Relaxed point defects in Hf3InN (Cmcm)

Each is one defect in a periodic cell, named by the atoms that it adds and removes. Nearby atoms may have rearranged, and its site needn't be the most stable one. Unless it was free, the lattice is the bulk crystal's, which may come from another functional.

V in place of one N atom (Hf36In12N11V), relaxed in r2SCAN:
60
Lattice="-9.9741 0 0 4.9871 5.876 9.0576 0 23.504 18.1152" pbc="T T T"
In -8.348 2.813 2.212
In -1.618 2.813 2.212
In -4.983 2.879 2.249
Hf -6.639 4.414 4.185
Hf -3.327 4.414 4.185
Hf 0.004 4.372 4.178
N -8.3 5.828 4.509
N -1.666 5.828 4.51
Hf -1.612 5.4 6.753
Hf 1.62 5.4 6.753
Hf -4.983 5.607 6.845
Hf -2.981 7.454 8.526
Hf 2.989 7.453 8.525
Hf 0.004 7.307 8.705
N -6.651 11.734 9.062
N -3.315 11.734 9.062
N 0.004 11.768 9.084
V -4.984 6.727 9.411
Hf -8.316 10.306 9.386
Hf -4.983 10.27 9.353
Hf -1.65 10.306 9.386
Hf -6.627 12.131 11.313
Hf -3.339 12.131 11.313
Hf 0.004 12.168 11.317
In -8.27 14.639 11.316
In -1.696 14.639 11.316
In -4.983 14.658 11.327
Hf 0.004 16.17 13.232
Hf -6.69 16.175 13.29
Hf -3.276 16.175 13.29
N 0.004 11.741 13.574
N -8.319 17.616 13.609
N -1.646 17.616 13.609
N -4.983 17.599 13.756
Hf -4.983 13.102 13.876
Hf -1.682 13.18 13.897
Hf 1.691 13.18 13.897
In 0.004 14.684 15.814
In -3.467 14.792 15.751
In 3.475 14.792 15.751
Hf -1.644 17.163 15.865
Hf 1.653 17.162 15.865
Hf -4.983 17.295 15.904
In -4.983 20.56 15.856
Hf 0.004 19.03 17.798
Hf -3.298 19.077 17.785
Hf 3.307 19.077 17.785
N -6.582 23.457 18.115
N -3.384 23.456 18.115
Hf -8.292 22.128 18.44
Hf -1.674 22.128 18.44
Hf -4.983 22.01 18.453
Hf -6.627 23.893 20.395
Hf -3.338 23.893 20.395
Hf 0.005 23.775 20.693
Hf -4.983 24.919 22.963
Hf -1.697 24.943 23
Hf 1.705 24.943 23
In -3.382 26.495 24.919
In 3.391 26.495 24.919
